Relaxed point defects in Mg2GeO4 (Fd-3m)

Each is one defect in a periodic cell, named by the atoms that it adds and removes. Nearby atoms may have rearranged, and its site needn't be the most stable one. Unless it was free, the lattice is the bulk crystal's, which may come from another functional.

One Ge vacancy (Ge11Mg24O48, charge -4), relaxed in r2SCAN:
83
Lattice="8.2476 -4.1238 4.1238 8.2476 4.1238 -4.1238 4.1238 8.2476 4.1238" pbc="T T T"
O 10.146 5.994 -2.24
Mg 4.115 2.057 -2.058
O 8.173 4.1 -2.081
Mg 10.311 4.125 -2.065
Mg 8.3 6.15 -2.083
O 6.126 2.066 -2.034
Mg 12.321 2.099 -2.047
O 10.476 2.255 -1.891
Ge 7.221 3.052 -1.04
O 12.252 10.211 -0.124
O 6.189 0.01 -0.004
O 10.31 0.004 0.03
Mg 2.038 2.023 0.036
O 4.124 2.075 -0.034
O 8.25 2.051 0.027
Mg 10.336 2.103 -0.043
O 6.185 4.116 -0.003
O 14.443 4.131 -0.003
Mg 12.336 4.28 -0.043
Mg 6.204 6.174 -0.009
O 8.229 6.205 0.005
Mg 8.4 8.222 -0.03
Ge 12.373 8.249 -0.004
Mg 12.409 12.217 0.037
O 12.435 2.105 0.067
Mg 4.099 4.084 0.148
O 10.331 4.153 0.081
O 12.493 6.287 0.118
O 10.402 8.358 0.109
Ge 5.154 1.074 1.034
Ge 9.29 5.198 1.033
Ge 13.426 1.034 1.067
O 8.25 -0.001 2.015
O 6.248 2.06 2.028
Mg 6.205 4.122 2.04
O 6.21 6.187 1.995
O 12.263 8.142 1.969
O 10.317 -2.05 2.066
O 4.201 0.027 2.074
Mg 10.311 0.001 2.059
O 12.372 0.003 2.102
Mg 8.26 2.069 2.052
O 10.305 2.052 2.051
O 14.471 2.075 2.093
O 8.252 4.13 2.066
O 12.389 4.132 2.08
Mg 14.447 4.118 2.059
O 16.479 4.116 2.064
O 4.235 4.23 2.147
O 10.288 6.186 2.123
Mg 12.371 6.181 2.074
O 14.465 6.153 2.092
O 8.246 8.243 2.051
Mg 10.293 8.251 2.076
O 16.514 8.257 2.053
Ge 7.196 -1.032 3.051
Ge 11.325 3.1 3.087
Ge 7.208 7.176 3.084
Ge 15.452 7.251 3.078
O 6.096 4.015 4.008
O 6.167 8.221 4.037
Mg 12.399 8.289 3.969
O 8.187 -2.103 4.051
O 10.312 -0.002 4.088
O 8.258 2.045 4.112
Mg 6.204 2.051 4.113
O 12.373 2.062 4.109
O 10.281 4.128 4.12
O 14.465 4.122 4.121
Mg 8.098 4.152 4.147
O 8.269 6.168 4.112
Mg 10.295 6.199 4.126
O 12.372 6.188 4.132
O 16.487 6.204 4.129
Mg 18.542 6.198 4.127
O 18.55 8.242 4.12
Ge 9.293 0.998 5.163
Ge 13.42 5.149 5.154
O 10.28 2.097 6.149
O 10.275 6.174 6.148
Mg 12.375 2.068 6.167
Mg 10.299 4.131 6.182
O 12.357 4.117 6.161

One Ge vacancy (Ge11Mg24O48, charge -3, atomic moments summing to 0.8 μB), relaxed in r2SCAN:
83
Lattice="8.2476 -4.1238 4.1238 8.2476 4.1238 -4.1238 4.1238 8.2476 4.1238" pbc="T T T"
O 10.131 6.004 -2.255
O 8.205 4.105 -2.085
Mg 10.309 4.125 -2.066
O 6.136 2.075 -2.036
Mg 12.375 2.087 -2.044
O 10.486 2.24 -1.881
Ge 7.225 3.062 -1.041
O 12.263 10.212 -0.112
O 6.182 0.006 0
O 10.311 0.012 0.021
O 4.112 2.072 -0.021
O 8.262 2.053 0.016
Mg 10.335 2.089 0.01
O 12.416 2.109 0.049
O 6.192 4.121 -0.005
O 10.333 4.145 0.043
O 14.446 4.126 -0.003
Mg 12.351 4.274 -0.027
Mg 6.2 6.18 -0.004
O 8.239 6.2 -0.012
Mg 8.392 8.227 -0.024
Ge 12.374 8.249 -0.004
Mg 12.394 12.224 0.02
Mg 4.104 4.093 0.14
O 12.483 6.286 0.107
O 10.405 8.349 0.1
Ge 5.148 1.064 1.036
Ge 9.291 5.189 1.026
Ge 13.411 1.035 1.059
O 8.256 -0.003 2.019
Mg 16.495 2.037 2.036
O 6.238 2.051 2.03
Mg 6.205 4.122 2.042
O 6.211 6.194 2.006
O 12.271 8.152 1.966
O 10.319 -2.051 2.055
Mg 12.369 -2.061 2.063
O 4.166 0.019 2.079
Mg 10.311 0.001 2.059
O 12.366 0.005 2.099
Mg 8.254 2.064 2.055
O 10.303 2.054 2.063
O 14.452 2.075 2.087
O 8.255 4.126 2.057
O 12.383 4.132 2.076
Mg 14.444 4.123 2.063
O 16.486 4.108 2.063
O 10.287 6.179 2.111
Mg 12.372 6.182 2.073
O 14.464 6.152 2.088
O 8.245 8.248 2.06
Mg 10.293 8.251 2.076
O 16.508 8.264 2.054
O 4.228 4.222 2.151
Ge 7.21 -1.032 3.058
Ge 11.327 3.102 3.096
Ge 7.208 7.184 3.09
Ge 15.453 7.244 3.078
O 6.095 4.025 4.018
Mg 12.394 8.281 3.978
O 8.205 -2.107 4.067
Mg 10.285 -2.089 4.108
O 10.311 -0.011 4.097
O 8.257 2.046 4.113
Mg 6.206 2.053 4.116
O 12.373 2.062 4.115
Mg 8.108 4.146 4.141
O 10.279 4.13 4.123
O 14.468 4.12 4.118
O 8.26 6.174 4.128
Mg 10.299 6.194 4.121
O 12.373 6.188 4.126
O 16.49 6.203 4.128
Mg 18.541 6.197 4.126
O 6.165 8.227 4.072
O 18.547 8.248 4.121
Ge 13.419 5.147 5.145
Ge 9.293 1.005 5.164
O 10.282 2.097 6.153
Mg 12.374 2.068 6.168
Mg 10.302 4.127 6.178
O 12.363 4.118 6.164
O 10.294 6.175 6.154

One interstitial O atom (Ge12Mg24O49, charge -2), loosely relaxed in r2SCAN:
85
Lattice="8.2476 -4.1238 4.1238 8.2476 4.1238 -4.1238 4.1238 8.2476 4.1238" pbc="T T T"
Mg 8.322 4.084 -4.074
O 10.305 6.238 -2.092
O 10.057 2.383 -2.009
O 8.225 4.244 -2.045
Mg 10.322 4.244 -2.032
Ge 7.246 3.111 -1.074
Ge 11.37 7.258 -1.051
O 6.181 4.151 -0.054
O 2.096 0.053 -0.014
O 4.128 2.07 -0.041
O 8.202 2.073 0.032
Mg 10.253 2.078 -0.036
O 12.348 2.052 -0.016
Mg 12.367 4.102 -0.02
O 14.418 4.134 -0.014
O 10.31 4.158 0.028
O 8.252 6.224 -0.01
O 12.326 6.152 -0.014
Mg 14.377 6.219 -0.018
O 10.311 8.268 -0.015
O 12.387 10.301 0.006
O 10.283 -0.003 0.078
O 14.57 0.022 0.074
Ge 5.141 1.008 1.006
Ge 13.431 1.028 0.997
Ge 9.265 5.177 1.052
Ge 13.493 9.234 1.074
O 15.019 8.569 1.74
O 4.102 4.104 1.939
Mg 6.198 4.091 1.94
Mg 10.311 0.018 2.039
O 12.383 0.013 2.047
O 6.186 2.031 2.026
O 10.295 2.073 2.049
O 14.426 2.111 2.042
Mg 16.49 2.113 2.04
O 12.371 4.132 2.035
Mg 14.434 4.144 2.041
O 16.507 4.137 2.047
O 6.22 6.197 2.006
Mg 10.321 8.264 2.043
O 10.311 10.322 2.039
O 10.331 -2.039 2.067
O 4.115 -0.02 2.054
O 8.247 0.024 2.051
Mg 8.243 2.08 2.082
O 8.239 4.13 2.08
Mg 4.199 6.134 2.1
O 14.406 6.106 2.062
O 10.301 6.207 2.085
Mg 12.374 6.199 2.059
O 12.311 8.234 2.074
O 8.262 8.255 2.053
Mg 16.358 10.144 2.083
O 16.998 8.008 2.296
Ge 15.465 7.319 2.988
Ge 7.217 -1.019 3.081
Ge 11.341 3.102 3.078
Ge 7.218 7.219 3.089
O 5.935 4.07 3.801
O 8.271 -2.047 4.113
Mg 10.318 -2.03 4.102
O 10.303 0.018 4.072
Mg 12.367 0.02 4.07
O 8.224 2.075 4.132
O 12.395 2.071 4.107
Mg 14.442 2.081 4.09
O 10.319 4.128 4.12
O 14.455 4.116 4.099
Mg 16.502 4.165 4.105
O 8.216 6.162 4.145
Mg 10.27 6.177 4.129
O 12.353 6.174 4.133
O 16.463 6.178 4.129
Mg 18.542 6.228 4.079
O 10.301 8.222 4.1
Mg 12.374 8.248 4.109
Mg 8.108 4.101 4.288
Ge 13.453 5.175 5.132
Ge 9.307 1.063 5.155
Mg 16.502 6.202 6.142
O 10.447 1.985 6.161
Mg 10.534 4.147 6.159
O 12.485 4.105 6.203
O 10.318 6.187 6.179

One interstitial Mg atom (Ge12Mg25O48, charge +2), loosely relaxed in r2SCAN:
85
Lattice="8.2476 -4.1238 4.1238 8.2476 4.1238 -4.1238 4.1238 8.2476 4.1238" pbc="T T T"
O 8.293 4.142 -2.083
O 10.324 6.194 -2.083
Mg 12.422 2.064 -2.006
Mg 10.311 4.181 -2.003
Ge 11.37 7.219 -1.051
Ge 7.246 3.108 -1.038
Mg 16.453 0.053 0.003
O 4.127 2.047 -0.035
O 8.249 2.027 -0.012
Mg 10.301 2.047 0.022
O 12.349 2.064 -0.006
O 6.2 4.14 -0.013
O 10.299 4.102 0.01
Mg 12.365 4.116 0.014
O 14.412 4.113 0.009
O 8.25 6.216 0.009
O 12.373 6.193 0.03
Mg 14.424 6.157 0.01
O 10.375 8.276 -0.007
Mg 8.198 -0.063 0.117
O 12.439 10.235 0.071
Ge 5.129 1.022 1.047
Ge 13.412 1.05 1.025
Ge 9.253 5.134 1.034
Ge 13.173 9.032 1.273
O 8.399 8.452 1.853
Mg 12.426 -1.945 1.999
O 4.169 4.14 2.039
Mg 6.187 4.059 1.999
O 16.493 4.12 2.027
O 16.488 8.285 2.018
O 14.356 10.235 2.009
O 10.375 10.312 2.029
O 4.083 -0.023 2.08
O 8.255 -0.002 2.092
Mg 10.312 -0.003 2.059
O 12.369 0.03 2.061
O 6.175 2.047 2.079
Mg 8.241 2.042 2.064
O 10.288 2.048 2.067
O 14.459 2.071 2.053
Mg 16.505 2.075 2.054
O 8.206 4.101 2.08
O 12.378 4.089 2.058
Mg 14.436 4.121 2.06
Mg 12.322 6.063 2.119
O 10.249 6.177 2.09
O 14.401 6.199 2.053
O 6.265 6.256 2.11
Mg 10.311 8.245 2.06
O 12.224 8.039 2.265
Ge 7.448 7.461 2.845
Ge 7.213 -1.038 3.113
Ge 11.337 3.067 3.094
Ge 15.459 7.235 3.07
Mg 16.549 4.181 4.001
O 8.184 6.26 4.046
O 8.275 -2.068 4.127
Mg 10.322 -2.039 4.11
O 10.336 0.004 4.11
Mg 12.382 0.002 4.105
O 8.225 2.062 4.116
O 12.399 2.054 4.124
Mg 14.447 2.072 4.097
Mg 8.299 4.061 4.116
O 10.308 4.117 4.129
O 14.471 4.116 4.137
Mg 6.189 6.182 4.122
Mg 10.304 6.166 4.138
O 16.525 6.226 4.078
Mg 18.567 6.201 4.104
O 6.264 8.194 4.05
O 10.25 8.215 4.128
O 18.564 8.249 4.113
O 14.401 8.251 4.106
O 6.108 4.172 4.193
O 12.346 6.141 4.163
Ge 9.288 1.031 5.13
Ge 13.412 5.132 5.172
Mg 12.328 2.055 6.125
O 10.316 2.068 6.179
Mg 10.313 4.122 6.183
O 12.383 4.081 6.222
O 10.308 6.175 6.186
O 14.471 6.167 6.189

One interstitial Mg atom (Ge12Mg25O48, charge +1, atomic moments summing to 0.7 μB), loosely relaxed in r2SCAN:
85
Lattice="8.2476 -4.1238 4.1238 8.2476 4.1238 -4.1238 4.1238 8.2476 4.1238" pbc="T T T"
O 8.289 4.15 -2.077
O 10.324 6.193 -2.082
Mg 12.408 2.064 -2.016
Mg 10.312 4.172 -2.014
Ge 7.251 3.105 -1.037
Ge 11.375 7.218 -1.048
Mg 16.463 0.045 0.002
O 8.25 2.022 -0.005
Mg 10.299 2.049 0.008
O 4.126 2.057 -0.039
O 12.352 2.066 -0.004
O 6.2 4.139 -0.012
O 10.3 4.104 0.007
Mg 12.363 4.117 0.011
O 14.412 4.12 0.013
O 8.25 6.22 0
O 12.374 6.185 0.034
Mg 14.422 6.172 0.008
O 10.375 8.277 -0.013
O 12.431 10.276 0.028
Mg 8.194 -0.068 0.122
Ge 5.125 1.025 1.044
Ge 13.415 1.052 1.026
Ge 9.249 5.137 1.032
Ge 13.153 9.024 1.28
O 8.42 8.483 1.822
Mg 12.429 -1.941 1.994
O 4.165 4.134 2.031
Mg 6.188 4.071 2.009
O 16.494 4.118 2.023
O 16.493 8.278 2.026
O 10.375 10.318 2.027
O 14.385 10.265 2.018
O 4.088 -0.015 2.088
O 8.254 0 2.096
Mg 10.312 -0.003 2.06
O 12.369 0.033 2.062
O 6.176 2.05 2.077
Mg 8.239 2.046 2.063
O 10.288 2.044 2.06
O 14.46 2.074 2.058
Mg 16.509 2.073 2.056
O 8.211 4.093 2.072
O 12.378 4.084 2.057
Mg 14.436 4.121 2.059
Mg 12.318 6.059 2.125
O 6.239 6.226 2.099
O 10.248 6.172 2.092
O 14.4 6.189 2.054
Mg 10.311 8.245 2.06
O 12.202 8.005 2.299
Ge 7.467 7.465 2.84
Ge 7.209 -1.037 3.114
Ge 11.333 3.066 3.093
Ge 15.452 7.239 3.066
Mg 16.553 4.186 3.998
O 8.271 -2.066 4.128
Mg 10.325 -2.053 4.111
O 10.336 -0.001 4.106
Mg 12.385 0.001 4.108
O 8.228 2.06 4.114
O 12.395 2.052 4.123
Mg 14.449 2.069 4.11
Mg 8.284 4.073 4.116
O 10.304 4.112 4.129
O 14.471 4.115 4.128
Mg 6.189 6.183 4.121
O 8.193 6.215 4.089
Mg 10.29 6.165 4.14
O 16.528 6.235 4.069
Mg 18.581 6.201 4.103
O 6.239 8.205 4.079
O 10.248 8.213 4.132
O 14.4 8.25 4.115
O 18.567 8.254 4.113
O 6.137 4.162 4.163
O 12.344 6.13 4.174
Ge 9.291 1.031 5.128
Ge 13.418 5.127 5.177
Mg 12.339 2.054 6.135
O 10.319 2.067 6.175
Mg 10.312 4.121 6.183
O 12.377 4.088 6.216
O 10.304 6.175 6.192
O 14.471 6.176 6.189

One interstitial Ge atom (Ge13Mg24O48, charge +4), loosely relaxed in r2SCAN:
85
Lattice="8.2476 -4.1238 4.1238 8.2476 4.1238 -4.1238 4.1238 8.2476 4.1238" pbc="T T T"
O 8.271 4.172 -2.076
Mg 8.288 6.215 -2.053
O 10.337 6.207 -2.056
Mg 10.303 4.169 -2.041
Ge 11.433 7.183 -1.075
Ge 7.311 3.141 -0.993
O 12.243 10.493 -0.186
O 2.076 0.013 0.04
O 10.316 0.038 0.008
O 8.255 2.031 0.027
Mg 2.109 2.085 0.004
O 4.179 2.056 -0.048
O 12.347 2.084 0.024
Mg 4.163 4.113 -0.03
O 6.211 4.118 -0.021
O 10.304 4.099 -0.012
O 14.439 4.087 -0.023
Mg 12.343 4.151 0.047
Mg 6.233 6.182 -0.024
O 8.304 6.231 0.003
O 12.377 6.155 0.029
Mg 8.248 -0.021 0.075
Mg 10.301 2.078 0.056
O 10.622 8.369 0.112
Ge 9.273 5.13 1.015
Ge 12.19 9.289 1.038
Ge 14.993 9.274 1.027
Ge 5.149 1.042 1.053
Ge 13.425 1.062 1.053
O 16.282 8.365 1.948
O 10.63 10.199 1.942
O 12.429 -0.039 2.046
Mg 8.217 2.012 2.032
O 4.145 4.136 2.012
Mg 6.177 4.099 2.015
O 8.22 4.088 2.043
O 12.442 4.117 2.038
Mg 14.48 4.107 2.045
O 6.2 6.143 2.047
O 14.44 6.177 2.022
O 14.055 10.291 2.046
O 10.361 -2.048 2.069
O 4.096 0.011 2.094
O 8.318 0.021 2.067
Mg 10.356 0.016 2.078
O 6.179 2.068 2.082
O 10.314 2.085 2.098
O 14.482 2.074 2.06
O 16.552 4.139 2.099
O 10.255 6.103 2.148
Mg 12.372 6.108 2.08
O 8.238 8.254 2.054
Mg 10.162 8.08 2.223
O 12.229 8.065 2.241
Mg 4.562 -1.842 2.295
Ge 7.109 7.286 3.02
Ge 7.34 -1.002 3.133
Ge 11.465 3.051 3.062
Ge 15.36 7.147 3.161
Mg 8.687 3.89 3.894
Mg 18.414 6.352 3.953
O 18.515 8.326 4.035
Mg 8.247 -4.034 4.119
O 10.357 0 4.109
Mg 6.177 2.005 4.105
O 8.223 2.038 4.099
O 12.454 2.017 4.1
O 5.82 4.128 4.13
O 10.514 4.143 4.149
O 14.486 4.116 4.108
Mg 16.491 4.128 4.117
O 12.468 6.197 4.111
O 16.49 6.182 4.127
O 8.33 -2.041 4.167
O 8.037 6.066 4.24
Mg 10.494 6.145 4.163
O 10.255 8.159 4.201
Ge 9.301 1.008 5.121
Ge 13.47 5.155 5.152
O 10.267 2.149 6.104
Mg 12.371 2.064 6.094
Mg 10.506 4.159 6.148
O 12.479 4.108 6.199
O 10.514 6.159 6.165
Mg 16.488 6.19 6.179

One interstitial Ge atom (Ge13Mg24O48, charge +3, atomic moments summing to 0.8 μB), relaxed in r2SCAN:
85
Lattice="8.2476 -4.1238 4.1238 8.2476 4.1238 -4.1238 4.1238 8.2476 4.1238" pbc="T T T"
O 8.312 4.146 -2.086
Mg 8.29 6.211 -2.055
O 10.344 6.232 -2.06
Mg 10.364 4.212 -2.031
O 10.525 2.26 -1.864
Mg 12.593 2.251 -1.862
Ge 11.46 7.183 -1.078
Ge 7.338 3.14 -0.997
O 12.184 10.515 -0.209
O 14.39 0.077 -0.072
O 4.181 2.06 -0.055
O 2.052 0.024 0.026
O 10.295 0.023 0.018
O 8.301 2.018 -0.017
Mg 2.1 2.076 -0.01
Mg 4.166 4.114 -0.028
O 6.22 4.121 -0.047
O 14.448 4.093 0.013
O 10.357 4.151 0.004
Mg 6.223 6.195 -0.016
O 8.305 6.238 -0.001
O 12.424 6.201 0.042
Mg 8.237 -0.042 0.081
Mg 10.362 2.096 0.09
O 12.399 2.109 0.084
Mg 12.382 4.159 0.054
O 10.609 8.366 0.106
Ge 5.173 1.048 1.038
Ge 9.296 5.144 1.012
Ge 12.112 9.284 1.031
Ge 14.748 9.279 1.029
Ge 13.436 1.065 1.077
O 10.614 10.203 1.943
Mg 8.258 2.006 2.024
O 6.233 2.056 2.032
O 4.187 4.146 2.037
Mg 6.238 4.092 1.972
O 8.272 4.065 1.98
O 6.176 6.158 2.035
O 14.418 6.165 2.036
O 16.218 8.356 1.951
O 10.346 -2.057 2.066
O 8.292 -0.01 2.066
Mg 10.346 -0.004 2.077
O 12.432 -0.05 2.055
O 4.15 0.08 2.118
O 10.324 2.047 2.091
O 14.504 2.068 2.087
O 12.416 4.117 2.07
Mg 14.47 4.106 2.063
O 16.556 4.129 2.109
Mg 12.361 6.102 2.101
O 8.22 8.253 2.055
O 10.257 6.12 2.151
Mg 10.132 8.069 2.235
O 12.175 8.045 2.261
Ge 7.116 7.258 3.049
Ge 7.274 -1.022 3.116
Ge 11.398 3.068 3.082
Ge 15.364 7.176 3.131
O 6.399 3.924 3.924
Mg 8.469 3.922 3.933
Mg 18.382 6.367 3.937
Mg 8.235 -4.028 4.1
O 10.38 -0.027 4.115
Mg 6.237 1.97 4.088
O 8.275 1.976 4.074
O 12.427 2.031 4.097
O 10.376 4.124 4.134
O 14.47 4.118 4.117
Mg 16.477 4.132 4.121
O 12.407 6.174 4.132
O 16.471 6.184 4.123
O 8.303 -2.037 4.153
O 7.967 6.077 4.23
Mg 10.408 6.133 4.174
O 10.257 8.156 4.185
Ge 9.312 0.983 5.118
Ge 13.443 5.153 5.154
O 10.266 2.131 6.105
Mg 12.359 2.083 6.087
Mg 10.409 4.166 6.141
O 12.411 4.128 6.178
O 10.376 6.173 6.183
Mg 16.475 6.185 6.174

One interstitial Ge atom (Ge13Mg24O48, charge +1, atomic moments summing to 0.8 μB), loosely relaxed in r2SCAN:
85
Lattice="8.2476 -4.1238 4.1238 8.2476 4.1238 -4.1238 4.1238 8.2476 4.1238" pbc="T T T"
O 8.318 4.118 -2.08
O 10.351 6.206 -2.051
Mg 10.387 4.148 -2.028
Mg 8.295 6.191 -2.048
Mg 12.555 2.105 -1.939
O 10.615 2.159 -1.893
Ge 11.438 7.186 -1.057
Ge 7.316 3.119 -0.999
O 11.951 10.577 -0.273
O 10.312 0.016 0.001
O 2.059 0.054 0.033
O 14.397 0.11 -0.025
O 8.307 2.027 -0.013
Mg 2.102 2.069 -0.004
O 4.183 2.061 -0.031
Mg 10.376 2.065 0.037
Mg 4.171 4.108 -0.007
O 6.227 4.113 -0.021
O 10.36 4.126 0
Mg 12.405 4.14 0.031
O 14.472 4.118 0.022
Mg 6.226 6.188 -0.009
O 8.307 6.213 -0.001
O 12.429 6.196 0.033
O 6.161 -0.054 0.085
Mg 8.248 -0.04 0.052
O 12.412 2.118 0.079
O 10.528 8.341 0.095
Ge 14.273 9.627 0.685
Ge 9.298 5.116 1.021
Ge 12.048 9.3 1.02
Ge 5.175 1.039 1.066
Ge 13.428 1.081 1.088
Mg 8.281 2.029 2.044
Mg 6.261 4.089 2.038
O 8.288 4.06 2.022
O 6.183 6.151 2.006
O 14.436 6.181 2.043
O 10.532 10.214 1.969
O 6.269 -2.067 2.07
O 10.347 -2.053 2.077
O 4.166 0.039 2.123
O 8.305 -0.003 2.062
Mg 10.358 -0.012 2.055
O 12.436 -0.047 2.074
O 10.348 2.038 2.066
O 6.236 2.061 2.056
O 14.508 2.077 2.103
O 4.192 4.14 2.066
O 12.429 4.12 2.063
Mg 14.482 4.128 2.071
O 16.56 4.11 2.106
O 10.285 6.096 2.114
Mg 12.372 6.13 2.099
O 8.185 8.239 2.068
O 16.548 8.252 2.055
Mg 10.091 8.041 2.262
O 12.045 8.028 2.276
Ge 7.275 -1.015 3.111
Ge 11.398 3.073 3.075
Ge 7.152 7.183 3.125
Ge 15.436 7.251 3.055
Mg 18.294 6.401 3.899
O 6.486 3.956 4.028
Mg 8.219 -4.037 4.088
O 10.383 -0.043 4.105
Mg 6.251 2.024 4.119
O 8.286 1.982 4.065
O 12.427 2.024 4.092
Mg 8.429 4.001 4.079
O 10.392 4.113 4.127
O 14.471 4.106 4.112
Mg 16.482 4.126 4.137
O 12.408 6.17 4.137
O 16.422 6.171 4.136
O 8.303 -2.033 4.159
O 8.283 6.149 4.159
Mg 10.385 6.14 4.167
Ge 9.303 0.972 5.1
Ge 13.458 5.159 5.148
O 10.273 2.085 6.069
Mg 12.344 2.095 6.095
O 12.415 4.144 6.163
Mg 10.385 4.152 6.155
Mg 16.482 6.17 6.181

O in place of one Mg atom (Ge12Mg23O49, charge +2), loosely relaxed in r2SCAN:
84
Lattice="8.2476 -4.1238 4.1238 8.2476 4.1238 -4.1238 4.1238 8.2476 4.1238" pbc="T T T"
O 8.03 4.138 -2.169
Mg 10.333 4.093 -2.156
O 10.298 6.142 -2.114
Ge 11.33 7.174 -1.054
Ge 7.039 2.943 -0.937
O 10.259 4.102 -0.093
O 8.238 6.146 -0.064
O 10.318 0.016 0.002
O 4.117 2.056 -0.015
O 8.238 2.053 -0.019
Mg 10.298 2.061 -0.016
O 12.372 2.067 -0.006
Mg 4.073 4.117 0.047
O 6.139 4.12 0.003
Mg 12.339 4.147 -0.022
O 14.393 4.155 -0.004
Mg 6.197 6.201 0.018
O 12.374 6.171 -0.01
Mg 8.241 8.238 -0.001
O 10.286 8.19 -0.015
O 12.36 10.142 -0.005
Mg 10.34 10.187 -0.041
O 14.531 -0.024 0.212
O 15.955 0.004 0.523
Ge 5.144 1.008 1.026
Ge 9.268 5.129 1.003
Ge 13.438 9.194 1.066
Ge 13.293 1.177 1.194
O 10.321 -2.037 2.041
O 8.245 0.037 2.02
O 6.186 2.06 2.04
O 10.321 2.059 2.041
Mg 16.534 2.169 2.027
O 8.241 4.1 2.05
O 12.379 4.107 2.03
O 6.202 6.148 2.041
O 10.312 6.143 2.044
O 8.263 8.221 2.027
Mg 10.297 8.176 2.042
O 10.267 10.246 2.017
O 4.119 -0.035 2.055
Mg 10.287 0.001 2.062
O 12.364 -0.006 2.1
Mg 8.255 2.068 2.068
O 14.471 2.113 2.089
O 4.119 4.136 2.079
Mg 6.183 4.115 2.085
Mg 14.441 4.177 2.059
O 16.497 4.168 2.074
Mg 12.37 6.168 2.051
O 14.439 6.209 2.056
Mg 4.184 6.254 2.101
O 12.354 8.208 2.083
O 16.578 8.253 2.111
O 14.422 10.308 2.062
Ge 7.177 -0.956 3.05
Ge 11.338 3.104 3.091
Ge 7.253 7.169 3.069
Ge 15.484 7.224 3.099
Mg 10.267 -2.145 4.058
O 8.254 -1.893 4.134
O 10.289 -0.02 4.126
Mg 6.189 2.059 4.115
O 8.255 2.071 4.114
O 12.378 2.055 4.122
O 6.234 4.088 4.133
Mg 8.274 4.109 4.13
O 10.317 4.13 4.13
O 14.458 4.13 4.098
O 8.277 6.147 4.128
Mg 10.317 6.176 4.11
O 12.364 6.191 4.094
O 16.548 6.206 4.13
O 6.247 8.21 4.096
O 10.311 8.239 4.104
Mg 12.379 8.217 4.113
Ge 13.424 5.177 5.12
Ge 9.296 1.065 5.161
O 12.394 4.142 6.129
O 10.354 2.09 6.196
Mg 10.394 4.135 6.157
Mg 8.258 6.167 6.169
O 10.313 6.166 6.203
Mg 16.467 6.151 6.169

O in place of one Mg atom (Ge12Mg23O49, charge -2), loosely relaxed in r2SCAN:
84
Lattice="8.2476 -4.1238 4.1238 8.2476 4.1238 -4.1238 4.1238 8.2476 4.1238" pbc="T T T"
Mg 10.235 4.053 -2.163
O 10.31 6.152 -2.087
Mg 12.401 2.042 -2.037
O 8.289 4.133 -1.858
Ge 11.342 7.19 -1.058
Ge 7.206 3.083 -1.01
O 13.91 0.381 -0.15
O 10.354 0.009 0.018
O 8.238 2.019 0.034
O 4.116 2.058 -0.013
Mg 10.258 2.096 -0.002
O 12.241 2.192 0.047
O 6.15 4.113 0.03
O 10.32 4.135 -0.004
O 14.392 4.14 0.006
Mg 12.334 4.177 -0.016
Mg 6.205 6.197 0.033
O 8.244 6.206 -0.007
O 12.393 6.192 0.011
Mg 8.288 8.24 -0.024
O 10.314 8.196 0.01
O 12.449 10.069 -0.016
Mg 10.46 10.215 0.013
Mg 4.098 4.105 0.055
Ge 5.136 1.012 1.02
Ge 9.269 5.154 1.009
Ge 13.472 9.19 1.05
Ge 13.201 1.233 1.205
O 8.252 0.024 2.034
Mg 16.463 1.965 1.981
O 6.237 6.15 2.048
O 8.294 8.239 2.028
O 16.51 8.241 2.005
O 4.114 -0.017 2.07
Mg 10.289 -0.007 2.088
O 12.32 0.015 2.149
O 6.182 2.044 2.064
Mg 8.244 2.051 2.062
O 10.318 2.068 2.083
O 14.419 2.116 2.13
O 4.138 4.108 2.056
Mg 6.184 4.11 2.074
O 8.252 4.099 2.056
O 12.396 4.131 2.082
Mg 14.478 4.148 2.058
O 16.512 4.105 2.068
O 10.324 6.168 2.063
Mg 12.393 6.183 2.065
O 14.469 6.19 2.072
Mg 10.329 8.224 2.065
O 12.395 8.198 2.104
Mg 8.275 10.31 2.058
O 10.306 10.271 2.084
O 14.474 10.259 2.088
Mg 4.201 6.28 2.167
Ge 7.212 -1.014 3.09
Ge 11.35 3.107 3.138
Ge 7.261 7.202 3.087
Ge 15.537 7.229 3.102
Mg 10.225 -2.168 4.06
O 8.254 -1.928 4.131
O 10.325 -0.036 4.116
Mg 6.211 2.041 4.125
O 8.262 2.031 4.106
O 12.394 2.036 4.122
O 6.266 4.044 4.119
Mg 8.288 4.099 4.124
O 10.306 4.136 4.142
O 14.519 4.14 4.073
O 8.291 6.146 4.123
Mg 10.33 6.177 4.123
O 12.394 6.225 4.08
O 16.576 6.183 4.129
O 19.315 7.908 4.094
O 6.307 8.231 4.112
O 10.312 8.232 4.111
Mg 12.387 8.241 4.126
Ge 13.459 5.175 5.087
Ge 9.307 1.002 5.154
O 12.431 4.105 5.958
O 10.319 6.224 6.14
O 14.479 6.209 6.144
O 10.345 2.037 6.171
Mg 10.473 4.143 6.247
